Relaxed structures: P4/mbm Ta3B2(111) on P63/mmc Ru(10-10)

1 cell of Ta3B2(111) on 4 of Ru(10-10), with [10-1] along [2-42-3]; the film is strained by −1.1% and −2.2% in the plane and +0.9% along its normal. The learned potential PET-MAD placed the film on the substrate, for up to three pairs of terminations. DFT then relaxed up to 6 Å on each side of the interface, with the rest of the substrate held and the rest of the film rigid, and the same atoms of each slab alone.

The interface (20 B, 40 Ru and 30 Ta atoms), relaxed in r2SCAN+rVV10:
90
Lattice="5.3983 4.2669 0 -5.3983 4.2669 0 0 0 38.4" pbc="T T F"
Ru -2.698 3.196 7.268
Ru 0.001 3.196 7.268
Ru 2.7 3.196 7.268
Ru 0.001 7.463 7.268
Ru -4.047 5.33 7.929
Ru -1.348 5.33 7.929
Ru 1.352 5.33 7.929
Ru 4.051 5.33 7.929
Ru -1.35 3.199 9.453
Ru 1.349 3.199 9.453
Ru -1.35 7.466 9.453
Ru 1.349 7.466 9.453
Ru 0 1.065 10.222
Ru -2.699 5.332 10.222
Ru 0 5.332 10.222
Ru 2.699 5.332 10.222
Ru -2.7 3.2 11.807
Ru -0.001 3.2 11.807
Ru 2.698 3.2 11.807
Ru -0.001 7.466 11.807
Ru -1.345 1.066 12.575
Ru 1.338 1.066 12.579
Ru -1.357 5.333 12.568
Ru 1.355 5.333 12.572
Ru -1.373 3.196 14.135
Ru 1.331 3.188 14.144
Ru 4.025 3.203 14.135
Ru 1.331 7.478 14.144
Ru -0.004 1.066 14.933
Ru -2.757 5.333 14.892
Ru 0.024 5.333 14.875
Ru 2.687 5.333 14.866
Ru -0.027 3.129 16.446
Ru -0.027 7.537 16.446
Ru -2.706 3.155 16.469
Ru 2.693 3.244 16.469
Ru -1.33 5.333 16.992
Ru 1.316 5.333 17.148
Ru -3.944 5.333 17.471
Ru 4.03 5.333 17.456
B -0.08 5.334 18.674
Ta 0.964 3.236 18.921
Ta 0.964 7.431 18.922
Ta -1.77 3.776 19.061
Ta -1.77 6.892 19.061
B -3.491 5.334 19.803
Ta -0.532 1.067 20.019
B 2.669 4.43 20.424
B 2.669 6.237 20.424
Ta 0.484 5.334 20.846
B -1.999 5.334 20.934
Ta 1.695 2.585 21.691
Ta -1.006 3.194 21.712
Ta -3.704 3.815 21.691
Ta -1.006 7.473 21.712
B -0.034 1.067 22.459
Ta 2.917 5.334 22.665
B 0.714 4.402 23.048
B 0.714 6.265 23.048
Ta -1.488 5.333 23.417
B -3.936 5.334 23.595
Ta -0.264 2.583 24.357
Ta -2.965 3.199 24.356
Ta 2.436 3.201 24.355
Ta -0.264 8.084 24.356
B 3.412 5.332 25.108
Ta 0.958 5.334 25.294
B -1.242 4.403 25.678
B -1.238 6.264 25.678
Ta -3.448 5.334 26.058
B -0.496 1.067 26.224
Ta -2.221 2.581 26.996
Ta 0.479 3.212 27.016
Ta 3.177 3.819 26.996
Ta 0.479 7.455 27.016
B 1.45 5.334 27.777
Ta -1.019 5.332 27.895
B 2.196 2.01 28.318
B -3.201 4.39 28.319
Ta -0.038 1.066 28.593
B 2.959 5.334 28.904
Ta -1.453 3.224 29.713
Ta 3.944 3.177 29.709
Ta 1.229 3.809 29.693
Ta 1.23 6.862 29.694
B -0.574 5.335 30.241
Ta -3.074 5.336 30.471
B 0.191 0.214 30.79
B 0.189 1.918 30.79
Ta 3.489 5.332 31.173

The strained slab of P4/mbm Ta3B2(111) alone (20 B and 30 Ta atoms), relaxed in r2SCAN+rVV10:
50
Lattice="5.3983 4.2669 0 -5.3983 4.2669 0 0 0 25.92" pbc="T T F"
B -0.16 5.336 6.601
Ta 0.889 3.256 7.08
Ta 0.889 7.416 7.08
Ta -1.773 3.86 7.278
Ta -1.773 6.812 7.278
B -3.534 5.336 7.88
Ta -0.558 1.069 8.19
B 2.618 4.421 8.476
B 2.618 6.251 8.475
Ta 0.428 5.336 8.915
B -2.03 5.336 9.094
Ta 1.65 2.582 9.807
Ta -1.046 3.194 9.82
Ta -3.748 3.823 9.807
Ta -1.046 7.478 9.82
B -0.066 1.069 10.578
Ta 2.864 5.336 10.768
B 0.682 4.407 11.152
B 0.681 6.265 11.151
Ta -1.522 5.336 11.535
B -3.971 5.336 11.712
Ta -0.301 2.585 12.467
Ta -3.002 3.201 12.466
Ta 2.398 3.204 12.466
Ta -0.301 8.086 12.466
B 3.375 5.335 13.218
Ta 0.921 5.336 13.405
B -1.279 4.405 13.789
B -1.276 6.266 13.789
Ta -3.485 5.336 14.168
B -0.533 1.069 14.334
Ta -2.258 2.583 15.106
Ta 0.442 3.214 15.127
Ta 3.14 3.821 15.106
Ta 0.442 7.457 15.127
B 1.413 5.336 15.888
Ta -1.057 5.334 16.006
B 2.159 2.012 16.429
B -3.238 4.392 16.429
Ta -0.075 1.069 16.704
B 2.922 5.336 17.015
Ta -1.49 3.226 17.823
Ta 3.906 3.179 17.819
Ta 1.192 3.811 17.803
Ta 1.193 6.864 17.804
B -0.611 5.338 18.352
Ta -3.111 5.338 18.582
B 0.153 0.217 18.901
B 0.152 1.92 18.901
Ta 3.452 5.334 19.283

The interface (20 B, 40 Ru and 30 Ta atoms), relaxed in r2SCAN+rVV10:
90
Lattice="5.3983 4.2669 0 -5.3983 4.2669 0 0 0 38.4" pbc="T T F"
Ru -2.698 3.196 7.352
Ru 0.001 3.196 7.352
Ru 2.7 3.196 7.352
Ru 0.001 7.463 7.352
Ru -4.047 5.33 8.014
Ru -1.348 5.33 8.014
Ru 1.352 5.33 8.014
Ru 4.051 5.33 8.014
Ru -1.35 3.199 9.538
Ru 1.349 3.199 9.538
Ru -1.35 7.466 9.538
Ru 1.349 7.466 9.538
Ru 0 1.065 10.307
Ru -2.699 5.332 10.307
Ru 0 5.332 10.307
Ru 2.699 5.332 10.307
Ru -2.7 3.2 11.892
Ru -0.001 3.2 11.892
Ru 2.698 3.2 11.892
Ru -0.001 7.466 11.892
Ru 1.351 1.071 12.658
Ru -1.347 5.337 12.664
Ru 1.351 5.327 12.659
Ru 4.052 5.328 12.664
Ru -1.362 3.199 14.219
Ru 1.357 3.199 14.242
Ru 1.316 7.466 14.212
Ru 4.033 3.199 14.262
Ru -0.014 1.065 14.988
Ru -2.704 5.329 14.971
Ru -0.014 5.334 14.988
Ru 2.695 5.337 14.971
Ru -2.684 3.199 16.419
Ru 2.721 3.199 16.532
Ru 0.042 3.199 16.558
Ru -0.046 7.466 16.618
Ru -1.337 1.09 17.325
Ru -4.038 5.196 17.31
Ru -1.337 5.308 17.326
Ru 1.361 5.469 17.31
B 0.404 2.323 18.546
B 0.404 4.075 18.546
Ta -1.747 3.199 18.916
B 1.248 7.465 18.859
Ta -0.488 0.431 19.744
Ta 2.215 5.22 19.685
Ta -3.183 5.444 19.685
Ta -0.488 5.966 19.744
B 3.221 3.199 20.577
Ta 0.704 3.199 20.754
B -1.502 2.246 21.08
B -1.502 4.152 21.08
Ta -3.676 3.199 21.428
B -0.709 7.465 21.67
Ta 0.25 1.061 22.402
Ta 2.95 4.708 22.408
Ta 0.25 5.336 22.402
Ta -2.449 5.956 22.408
B 1.226 3.199 23.169
Ta -1.231 3.199 23.327
B -3.427 4.119 23.715
B 1.972 6.545 23.715
Ta -0.228 7.465 24.11
B 2.717 3.202 24.298
Ta 0.995 1.682 25.047
Ta 0.996 4.715 25.048
Ta -1.706 5.331 25.047
Ta 3.695 5.333 25.047
B -0.727 3.197 25.799
Ta -3.184 3.198 25.978
B 0.012 6.532 26.361
B 0.012 8.399 26.361
Ta 3.213 3.198 26.75
B 0.761 3.198 26.93
Ta -0.967 1.683 27.691
Ta -0.968 4.712 27.69
Ta -3.671 5.333 27.702
Ta 1.727 5.329 27.701
B -2.706 3.197 28.42
Ta 0.236 7.463 28.579
B 3.478 4.15 29.017
B -1.918 6.513 29.017
Ta 1.259 3.197 29.336
B -1.226 3.198 29.57
Ta -2.96 4.692 30.27
Ta 2.436 5.971 30.269
Ta -0.244 1.121 30.471
Ta -0.245 5.279 30.47
B 0.654 7.465 30.966
Ta 3.696 3.198 31.089

The strained slab of P4/mbm Ta3B2(111) alone (20 B and 30 Ta atoms), relaxed in r2SCAN+rVV10:
50
Lattice="5.3983 4.2669 0 -5.3983 4.2669 0 0 0 25.6" pbc="T T F"
B 0.343 2.365 6.533
B 0.343 4.031 6.533
Ta -1.725 3.199 6.878
B 1.293 7.465 7.073
Ta 2.15 5.232 7.531
Ta -3.248 5.432 7.531
Ta -0.468 0.477 7.678
Ta -0.468 5.92 7.678
B 3.227 3.198 8.443
Ta 0.761 3.199 8.728
B -1.501 2.255 8.99
B -1.501 4.143 8.99
Ta -3.671 3.198 9.416
B -0.719 7.465 9.563
Ta 0.248 1.063 10.316
Ta 2.949 4.71 10.322
Ta 0.248 5.334 10.317
Ta -2.45 5.954 10.323
B 1.232 3.199 11.101
Ta -1.227 3.198 11.263
B -3.425 4.127 11.644
B 1.974 6.536 11.644
Ta -0.229 7.464 12.034
B 2.716 3.201 12.222
Ta 0.994 1.682 12.97
Ta 0.994 4.714 12.971
Ta -1.707 5.33 12.97
Ta 3.694 5.333 12.97
B -0.729 3.197 13.722
Ta -3.186 3.198 13.902
B 0.011 6.532 14.285
B 0.011 8.398 14.285
Ta 3.212 3.198 14.673
B 0.76 3.198 14.853
Ta -0.968 1.683 15.614
Ta -0.969 4.712 15.613
Ta -3.672 5.333 15.625
Ta 1.726 5.329 15.625
B -2.707 3.197 16.343
Ta 0.234 7.463 16.502
B 3.477 4.15 16.94
B -1.919 6.513 16.94
Ta 1.258 3.197 17.26
B -1.227 3.198 17.494
Ta -2.962 4.692 18.193
Ta 2.435 5.971 18.192
Ta -0.245 1.12 18.394
Ta -0.246 5.279 18.394
B 0.653 7.465 18.889
Ta 3.695 3.198 19.012

The interface (20 B, 40 Ru and 30 Ta atoms), relaxed in r2SCAN+rVV10:
90
Lattice="5.3983 4.2669 0 -5.3983 4.2669 0 0 0 38.4" pbc="T T F"
Ru -2.698 3.196 7.252
Ru 0.001 3.196 7.252
Ru 2.7 3.196 7.252
Ru 0.001 7.463 7.252
Ru -4.047 5.33 7.913
Ru -1.348 5.33 7.913
Ru 1.352 5.33 7.913
Ru 4.051 5.33 7.913
Ru -1.35 3.199 9.437
Ru 1.349 3.199 9.437
Ru -1.35 7.466 9.437
Ru 1.349 7.466 9.437
Ru 0 1.065 10.207
Ru -2.699 5.332 10.207
Ru 0 5.332 10.207
Ru 2.699 5.332 10.207
Ru -2.7 3.2 11.791
Ru -0.001 3.2 11.791
Ru 2.698 3.2 11.791
Ru -0.001 7.466 11.791
Ru -1.353 5.339 12.548
Ru 4.048 5.324 12.55
Ru 1.347 1.071 12.576
Ru 1.347 5.326 12.574
Ru -4.043 3.196 14.123
Ru -1.313 3.199 14.098
Ru 4.049 3.201 14.129
Ru 1.336 3.192 14.182
Ru -0.012 1.049 14.878
Ru -2.694 5.336 14.858
Ru -0.007 5.348 14.867
Ru 2.707 5.318 14.855
Ru -2.68 3.199 16.337
Ru -0.021 3.185 16.45
Ru 2.712 3.197 16.543
Ru -0.046 7.465 16.485
Ru 1.356 5.29 17.125
Ru -4.02 5.309 17.155
Ru -1.369 5.308 17.249
Ru -1.42 1.149 17.291
B -0.923 7.273 18.619
Ta -3.786 3.054 18.699
Ta 0.001 1.004 19.439
Ta 0.001 5.036 19.43
Ta 2.7 4.515 19.51
Ta -2.697 5.841 19.528
B 0.999 3.031 20.356
Ta -1.443 3.02 20.581
B 1.732 6.335 20.838
B -3.656 3.99 20.851
Ta -0.444 7.291 21.186
B 2.511 3.036 21.435
Ta 0.782 1.515 22.186
Ta 0.78 4.543 22.182
Ta -1.918 5.16 22.163
Ta 3.481 5.162 22.158
B -0.948 3.028 22.942
Ta -3.404 3.027 23.104
B -0.199 6.374 23.481
B -0.201 8.216 23.48
Ta 3.006 3.028 23.877
B 0.554 3.028 24.065
Ta -1.176 1.512 24.813
Ta -1.175 4.544 24.814
Ta -3.877 5.16 24.813
Ta 1.524 5.163 24.813
B -2.898 3.027 25.565
Ta 0.046 7.295 25.752
B 3.248 3.958 26.136
B -2.154 6.364 26.135
Ta 1.044 3.028 26.516
B -1.413 3.028 26.677
Ta -0.437 0.889 27.468
Ta -3.134 4.544 27.462
Ta -0.437 5.167 27.468
Ta 2.265 5.778 27.462
B 0.52 7.294 28.21
Ta 3.465 3.025 28.354
B 1.307 2.076 28.785
B 1.308 3.978 28.784
Ta -0.953 3.028 29.029
B -3.434 3.027 29.33
Ta 0.261 0.307 30.106
Ta 0.263 5.75 30.105
Ta -2.372 5.053 30.269
Ta 3.024 5.271 30.265
B -1.52 7.295 30.667
Ta 1.5 3.028 30.894
B -0.565 2.196 31.194
B -0.561 3.861 31.193

The strained slab of P4/mbm Ta3B2(111) alone (20 B and 30 Ta atoms), relaxed in r2SCAN+rVV10:
50
Lattice="5.3983 4.2669 0 -5.3983 4.2669 0 0 0 25.6" pbc="T T F"
Ta 1.41 7.288 6.576
B -0.912 7.287 6.708
Ta 0.002 0.938 7.251
Ta 0.002 5.103 7.251
Ta 2.735 4.509 7.408
Ta -2.663 5.799 7.408
B 1.005 3.021 8.098
Ta -1.46 3.021 8.338
B -3.691 3.97 8.645
B 1.707 6.339 8.645
Ta -0.459 7.288 9.09
B 2.49 3.021 9.246
Ta 0.755 1.514 9.982
Ta 0.755 4.528 9.982
Ta -1.946 5.149 9.979
Ta 3.453 5.16 9.978
B -0.963 3.021 10.748
Ta -3.423 3.021 10.918
B -0.22 6.358 11.314
B -0.22 8.217 11.313
Ta 2.981 3.021 11.7
B 0.53 3.021 11.883
Ta -1.201 1.504 12.63
Ta -1.201 4.537 12.631
Ta -3.902 5.153 12.63
Ta 1.499 5.155 12.63
B -2.923 3.019 13.382
Ta 0.021 7.288 13.569
B 3.223 3.951 13.953
B -2.179 6.357 13.952
Ta 1.019 3.021 14.333
B -1.438 3.021 14.494
Ta -0.462 0.881 15.285
Ta -3.159 4.536 15.279
Ta -0.462 5.16 15.285
Ta 2.24 5.77 15.279
B 0.495 7.287 16.027
Ta 3.441 3.018 16.171
B 1.282 2.069 16.602
B 1.283 3.971 16.601
Ta -0.978 3.021 16.846
B -3.459 3.02 17.147
Ta 0.236 0.299 17.923
Ta 0.238 5.743 17.922
Ta -2.397 5.046 18.086
Ta 2.998 5.264 18.082
B -1.545 7.288 18.484
Ta 1.475 3.021 18.711
B -0.59 2.189 19.012
B -0.585 3.854 19.01
